Relaxed crystal structures

Zr21S8 (I4/m), relaxed in r2SCAN:
{"group": "I4/m", "cell": {"a": 17.984, "c": 3.55}, "sites": [["Zr", "2a", 0, 0, 0], ["Zr", "8h", 0.0329, 0.2735, 0], ["Zr", "8h", 0.0845, 0.5466, 0], ["Zr", "8h", 0.1909, 0.3961, 0], ["Zr", "8h", 0.1945, 0.8, 0], ["Zr", "8h", 0.3645, 0.4544, 0], ["S", "8h", 0.067, 0.1328, 0], ["S", "8h", 0.2053, 0.6458, 0]]}

ZrSiS (P4/nmm), relaxed in PBEsol:
{"group": "P4/nmm", "origin": 2, "cell": {"a": 3.517, "c": 8.037}, "sites": [["Si", "2a", 0.75, 0.25, 0], ["Zr", "2c", 0.25, 0.25, 0.2707], ["S", "2c", 0.25, 0.25, 0.6205]]}

ZrSnSe (P4/nmm), relaxed in r2SCAN:
{"group": "P4/nmm", "origin": 2, "cell": {"a": 3.965, "c": 8.432}, "sites": [["Sn", "2a", 0.75, 0.25, 0], ["Zr", "2c", 0.25, 0.25, 0.28], ["Se", "2c", 0.25, 0.25, 0.6192]]}

Zr2SiAsS2 (P-4m2), relaxed in r2SCAN:
{"group": "P-4m2", "cell": {"a": 3.641, "c": 7.981}, "sites": [["Si", "1a", 0, 0, 0], ["As", "1b", 0.5, 0.5, 0], ["Zr", "2g", 0, 0.5, 0.2688], ["S", "2g", 0, 0.5, 0.623]]}

Zr2Si3S (Cmcm), relaxed in r2SCAN:
{"group": "Cmcm", "cell": {"a": 3.616, "b": 31.12, "c": 3.617}, "sites": [["Zr", "4c", 0, 0.0514, 0.25], ["Zr", "4c", 0, 0.3092, 0.25], ["Si", "4c", 0, 0.4755, 0.25], ["Si", "4c", 0, 0.879, 0.25], ["Si", "4c", 0, 0.6208, 0.25], ["S", "4c", 0, 0.2184, 0.25]]}

Zr2Si3Te (Cmcm), relaxed in r2SCAN:
{"group": "Cmcm", "cell": {"a": 3.685, "b": 35.545, "c": 3.67}, "sites": [["Zr", "4c", 0, 0.044, 0.25], ["Zr", "4c", 0, 0.3356, 0.25], ["Si", "4c", 0, 0.4783, 0.25], ["Si", "4c", 0, 0.8951, 0.25], ["Si", "4c", 0, 0.6048, 0.25], ["Te", "4c", 0, 0.2036, 0.25]]}

ZrSi2 (Cmcm), relaxed in r2SCAN:
{"group": "Cmcm", "cell": {"a": 3.687, "b": 14.868, "c": 3.667}, "sites": [["Zr", "4c", 0, 0.1059, 0.25], ["Si", "4c", 0, 0.7498, 0.25], ["Si", "4c", 0, 0.4483, 0.25]]}

ZrGeSi (Cmcm), relaxed in r2SCAN:
{"group": "Cmcm", "cell": {"a": 3.737, "b": 15.136, "c": 3.717}, "sites": [["Zr", "4c", 0, 0.1094, 0.25], ["Si", "4c", 0, 0.7499, 0.25], ["Ge", "4c", 0, 0.4421, 0.25]]}

ZrGeSi (Cmcm), relaxed in PBEsol:
{"group": "Cmcm", "cell": {"a": 3.742, "b": 14.748, "c": 3.71}, "sites": [["Zr", "4c", 0, 0.1019, 0.25], ["Ge", "4c", 0, 0.7497, 0.25], ["Si", "4c", 0, 0.4474, 0.25]]}

ZrGeSi (Fdd2), relaxed in r2SCAN:
{"group": "Fdd2", "cell": {"a": 5.184, "b": 9.067, "c": 8.847}, "sites": [["Zr", "8a", 0, 0, 0], ["Si", "8a", 0, 0, 0.3416], ["Ge", "8a", 0, 0, 0.6554]]}

ZrGeSi (I41/amd), relaxed in r2SCAN:
{"group": "I4_1/amd", "origin": 1, "cell": {"a": 3.74, "c": 30.059}, "sites": [["Ge", "4a", 0, 0, 0], ["Ge", "4b", 0, 0, 0.5], ["Zr", "8e", 0, 0, 0.1764], ["Si", "8e", 0, 0, 0.3498]]}
